Relaxed surfaces of CsHf2Zr2N5 (R-3m)

Miller indices refer to the conventional cell with roughly a = 3.3 Å, c = 44.7 Å. A slab's termination, or an adsorbate's site, needn't be the most stable one. Unless it was free, the lattice is the bulk crystal's, which may come from another functional.

A (0001) slab (2 Cs, 4 Hf, 10 N and 4 Zr atoms), relaxed in r2SCAN+rVV10 with the first 10 atoms held:
20
Lattice="3.2731 0 0 0 5.6692 0 0 0 31.2983" pbc="T T F"
N 0 0 13.019
N 1.637 2.835 13.019
Zr 0 1.89 14.38
Zr 1.637 4.724 14.38
N 1.637 0.945 15.649
N 0 3.779 15.649
Zr 0 0 16.918
Zr 1.637 2.835 16.918
N 0 1.89 18.279
N 1.637 4.724 18.279
Cs 0 0.089 8.344
N 1.637 4.747 10.647
N 0 1.868 10.688
Hf 0 3.768 11.536
Hf 1.637 0.957 11.615
Hf 1.637 0.932 19.683
Hf 0 3.791 19.762
N 0 0.022 20.61
N 1.637 2.812 20.652
Cs 0 1.801 22.955

A (0001) slab (1 Cs, 2 Hf, 5 N and 2 Zr atoms), relaxed in r2SCAN+rVV10 with the first 3 atoms held:
10
Lattice="3.2731 0 0 -1.6366 2.8346 0 0 0 28.8287" pbc="T T F"
N 0 0 13.019
Zr 0 1.89 14.38
N 1.637 0.945 15.649
Cs 0 0 8.414
N 0 1.89 10.637
Hf 1.637 0.945 11.664
Zr 0 0 16.977
N 0 1.89 18.169
Hf 1.637 0.945 19.818
N 0 0 20.531
